Relaxed structures from a DFT study of one Al atom on free-standing graphene with a trivacancy

They can include metastable forms and reference structures, such as a clean host or a free molecule. Learned potentials proposed many of the starting structures, and made any amorphous part.

A slab (AlC69, net moment 1 μB), relaxed in r2SCAN+rVV10:
70
Lattice="14.7285 0 0 -7.3642 12.7552 0 0 0 14" pbc="T T F"
C 7.345 5.816 6.614
C 6.129 6.53 6.615
C 8.581 6.522 6.607
C -3.666 7.935 6.635
C 8.613 7.938 6.58
C 6.164 7.968 6.614
C -4.886 8.64 6.591
C 7.419 8.67 6.579
C -4.856 10.065 6.597
C 7.461 10.122 6.583
C -3.612 10.722 6.626
C -5.989 10.849 6.599
C -3.697 12.127 6.648
C 4.884 0.11 6.679
C 2.338 1.396 6.729
C 4.852 1.519 6.678
C 3.594 2.171 6.692
C 6.084 2.252 6.69
C 3.626 3.621 6.7
C 6.094 3.668 6.662
C 8.546 3.695 6.731
C 2.421 4.357 6.746
C 4.861 4.361 6.663
C 7.323 4.393 6.657
C 9.779 4.415 6.743
C 2.45 5.788 6.741
C 4.893 5.798 6.656
C 9.803 5.823 6.665
C -3.69 6.523 6.679
C 3.679 6.513 6.704
C -1.202 7.925 6.727
C 3.705 7.946 6.732
C -2.425 8.623 6.671
C 4.935 8.674 6.694
C -2.409 10.035 6.663
C -1.193 10.759 6.719
C 6.23 10.768 6.654
C -1.238 12.171 6.719
C -4.964 12.708 6.664
C 7.339 0.139 6.778
C 7.316 1.559 6.756
C 8.534 2.281 6.81
C 1.19 3.639 6.827
C -2.466 5.821 6.763
C 0.003 5.805 6.796
C -1.219 6.512 6.763
C 1.234 6.512 6.767
C 1.253 7.938 6.77
C 0.027 8.639 6.76
C 2.485 8.659 6.783
C 0.033 10.062 6.775
C 4.975 10.106 6.771
C 1.133 2.199 6.864
C 10.994 3.727 6.865
C -2.492 4.421 6.87
C -0.019 4.382 6.86
C 2.5 10.088 6.865
C 1.249 10.781 6.853
C 1.207 12.198 6.868
C 9.777 0.169 6.998
C 9.757 1.587 6.957
C 10.962 2.328 7.011
C -1.266 3.716 6.955
C 3.721 10.812 6.95
C -0.098 1.574 7.052
C -1.285 2.323 7.122
Al 6.566 12.548 7.117
C 12.155 1.639 7.235
C 3.652 12.245 7.152
C 12.149 0.265 7.421

A slab (AlC69, net moment 1 μB), relaxed in r2SCAN+rVV10:
70
Lattice="14.7285 0 0 -7.3642 12.7552 0 0 0 14" pbc="T T F"
C 4.909 0.149 0.023
C 7.363 0.144 0.028
C 9.817 0.149 0.024
C 2.511 0.196 0.016
C 12.215 0.196 0.015
C -0.001 1.559 0.012
C 2.456 1.57 0.012
C 4.908 1.562 0.016
C 7.363 1.561 0.021
C 9.818 1.561 0.02
C 12.27 1.569 0.015
C -1.204 2.277 0.014
C 1.201 2.277 0.011
C 3.686 2.277 0.011
C 6.138 2.268 0.016
C 8.588 2.268 0.019
C 11.04 2.277 0.017
C -1.223 3.694 0.017
C 1.22 3.694 0.013
C 3.68 3.692 0.01
C 6.136 3.68 0.011
C 8.59 3.68 0.015
C 11.046 3.692 0.018
C -2.455 4.401 0.02
C -0.001 4.405 0.018
C 2.452 4.401 0.013
C 4.905 4.39 0.009
C 7.363 4.384 0.011
C 9.821 4.39 0.017
C -2.457 5.816 0.025
C -0.001 5.825 0.025
C 2.454 5.815 0.018
C 4.903 5.802 0.01
C 7.363 5.799 0.01
C 9.823 5.802 0.017
C -3.685 6.521 0.023
C -1.228 6.529 0.03
C 1.225 6.529 0.026
C 3.682 6.52 0.015
C 6.131 6.498 0.009
C 8.594 6.499 0.013
C -3.689 7.941 0.025
C -1.231 7.946 0.035
C 1.228 7.947 0.032
C 3.686 7.941 0.019
C 6.13 7.909 0.009
C 8.596 7.909 0.012
C -4.918 8.644 0.017
C 4.914 8.643 0.013
C 7.363 8.58 0.007
C -2.462 8.651 0.032
C -0.002 8.652 0.037
C 2.459 8.651 0.028
C 7.362 9.986 0.005
C -4.939 10.076 0.015
C -2.47 10.072 0.032
C -0.002 10.073 0.038
C 2.467 10.072 0.029
C 4.936 10.075 0.014
C -6.171 10.738 0.006
C 6.167 10.736 0.007
C -3.693 10.773 0.023
C -1.231 10.778 0.035
C 1.228 10.778 0.034
C 3.69 10.773 0.022
C -3.694 12.198 0.021
C -1.228 12.192 0.03
C 1.226 12.192 0.03
C 3.692 12.197 0.021
Al 7.361 12.35 0.01

A slab (AlC69, net moment 1 μB), relaxed in r2SCAN+rVV10:
70
Lattice="14.7285 0 0 -7.3642 12.7552 0 0 0 14" pbc="T T F"
C 2.567 0.266 6.572
C 2.561 1.639 6.757
C -3.665 12.246 6.841
C 0.085 1.575 6.946
C 1.272 2.323 6.873
Al -6.579 12.549 6.879
C 4.939 0.17 6.995
C 4.959 1.588 7.037
C 3.754 2.329 6.982
C 1.253 3.717 7.038
C -3.734 10.813 7.046
C -1.146 2.2 7.137
C 3.722 3.728 7.129
C 0.006 4.383 7.135
C 2.479 4.422 7.124
C -2.513 10.089 7.13
C -1.261 10.782 7.141
C -1.219 12.199 7.125
C 7.377 0.14 7.218
C 7.4 1.56 7.243
C 6.182 2.283 7.187
C -1.203 3.64 7.173
C -0.016 5.806 7.2
C 2.454 5.822 7.233
C -1.246 6.514 7.231
C 1.206 6.513 7.232
C -1.265 7.939 7.226
C -0.04 8.64 7.235
C -2.497 8.66 7.215
C -4.987 10.108 7.23
C -0.045 10.063 7.22
C 9.832 0.111 7.323
C 12.378 1.397 7.275
C 9.864 1.52 7.326
C 11.122 2.172 7.314
C 8.631 2.253 7.313
C 11.09 3.623 7.307
C 6.17 3.696 7.27
C 8.622 3.67 7.344
C -2.433 4.358 7.257
C 4.937 4.416 7.256
C 7.393 4.394 7.348
C 9.855 4.362 7.346
C -2.462 5.789 7.261
C 4.913 5.824 7.337
C -3.691 6.515 7.301
C 3.677 6.524 7.32
C -3.717 7.947 7.27
C 1.189 7.926 7.269
C 2.412 8.624 7.327
C -4.948 8.675 7.31
C 2.396 10.036 7.337
C 1.181 10.76 7.278
C 8.486 10.77 7.349
C 1.225 12.173 7.279
C 4.951 12.709 7.341
C 7.37 5.817 7.393
C 9.823 5.799 7.352
C 6.134 6.523 7.398
C 8.587 6.531 7.393
C 3.653 7.936 7.366
C 6.103 7.939 7.427
C 8.552 7.969 7.393
C 4.873 8.641 7.414
C 7.297 8.671 7.428
C 4.844 10.066 7.409
C 7.255 10.124 7.424
C 3.599 10.723 7.378
C 5.976 10.85 7.407
C 3.685 12.128 7.356

A slab (AlC69, net moment 1 μB), relaxed in r2SCAN+rVV10:
70
Lattice="14.7285 0 0 -7.3642 12.7552 0 0 0 14" pbc="T T F"
C 7.37 5.817 6.634
C 6.135 6.523 6.634
C 8.587 6.531 6.618
C 6.103 7.939 6.595
C 8.552 7.969 6.608
C 4.874 8.641 6.61
C 7.296 8.671 6.578
C 4.844 10.067 6.606
C 7.255 10.124 6.57
C 3.599 10.723 6.639
C 8.488 10.77 6.629
C 5.976 10.851 6.594
C 9.832 0.111 6.693
C 12.378 1.397 6.725
C 9.864 1.52 6.69
C 11.122 2.172 6.694
C 8.631 2.253 6.711
C 11.09 3.623 6.699
C 8.622 3.67 6.68
C -2.433 4.358 6.743
C 7.393 4.394 6.685
C 9.855 4.362 6.667
C -2.462 5.789 6.737
C 4.914 5.824 6.704
C 9.824 5.799 6.654
C -3.691 6.515 6.696
C 3.678 6.525 6.717
C -3.717 7.947 6.722
C 1.19 7.927 6.749
C 3.654 7.936 6.664
C 2.413 8.624 6.696
C -4.947 8.675 6.681
C 2.396 10.036 6.682
C 1.181 10.76 6.738
C 3.684 12.128 6.655
C 1.225 12.173 6.739
C 4.951 12.709 6.661
C 7.377 0.141 6.803
C 7.4 1.56 6.785
C 6.182 2.283 6.848
C -1.202 3.64 6.829
C 6.17 3.697 6.771
C 4.938 4.417 6.788
C -0.015 5.806 6.811
C 2.454 5.823 6.8
C -1.246 6.514 6.771
C 1.207 6.513 6.789
C -1.265 7.939 6.774
C -0.039 8.64 6.774
C -2.497 8.66 6.778
C -4.987 10.108 6.753
C -0.045 10.063 6.79
C -1.146 2.201 6.862
C 3.722 3.729 6.91
C 0.006 4.383 6.876
C 2.479 4.423 6.909
C -2.513 10.089 6.865
C -3.734 10.813 6.944
C -1.262 10.782 6.864
C -1.219 12.199 6.889
C 4.938 0.169 7.021
C 4.958 1.588 6.993
C 3.753 2.328 7.05
C 1.253 3.717 6.983
C 0.085 1.574 7.054
C 1.271 2.322 7.14
Al -6.581 12.548 7.104
C -3.667 12.244 7.16
C 2.559 1.637 7.26
C 2.564 0.262 7.43

A slab (C69, net moment 1 μB), relaxed in r2SCAN+rVV10:
69
Lattice="14.7285 0 0 -7.3642 12.7552 0 0 0 14" pbc="T T F"
C 4.893 0.113 0.019
C 7.352 0.125 0.019
C 9.81 0.115 0.018
C 2.386 1.366 0.019
C 12.317 1.373 0.016
C 4.891 1.526 0.015
C 9.815 1.526 0.012
C -0.011 1.603 0.019
C 7.352 1.552 0.012
C -1.239 2.189 0.019
C 1.215 2.187 0.022
C 3.631 2.163 0.017
C 11.071 2.166 0.013
C 6.121 2.258 0.011
C 8.581 2.259 0.01
C -1.247 3.632 0.024
C 1.226 3.632 0.026
C 3.659 3.625 0.019
C 11.046 3.628 0.015
C 6.128 3.685 0.011
C 8.578 3.687 0.008
C -0.011 4.332 0.029
C -2.472 4.357 0.022
C 2.447 4.356 0.026
C 4.89 4.38 0.016
C 7.352 4.414 0.009
C 9.814 4.382 0.012
C -2.478 5.788 0.026
C -0.01 5.763 0.034
C 2.457 5.787 0.031
C 4.912 5.832 0.02
C 9.795 5.832 0.015
C 7.353 5.862 0.012
C -3.706 6.528 0.023
C -1.238 6.478 0.034
C 1.216 6.478 0.037
C 3.682 6.527 0.028
C 6.14 6.593 0.016
C 8.565 6.594 0.014
C -1.234 7.899 0.037
C 1.216 7.899 0.039
C -3.709 7.962 0.026
C 3.688 7.961 0.032
C 6.157 8.068 0.02
C 8.551 8.068 0.017
C -2.46 8.618 0.033
C -0.011 8.608 0.039
C 2.438 8.617 0.037
C -4.934 8.727 0.022
C 4.912 8.725 0.026
C 7.353 8.884 0.018
C -2.44 10.032 0.031
C -0.01 10.036 0.036
C 2.421 10.032 0.034
C -4.912 10.159 0.023
C 4.894 10.157 0.026
C 7.356 10.527 0.019
C -3.634 10.738 0.025
C -1.222 10.747 0.031
C 1.201 10.748 0.032
C 3.613 10.739 0.028
C -5.984 11.127 0.02
C 5.969 11.113 0.021
C -3.688 12.139 0.021
C 3.664 12.141 0.021
C -1.234 12.165 0.023
C 1.212 12.166 0.023
C -5.002 12.647 0.019
C 4.97 12.657 0.018
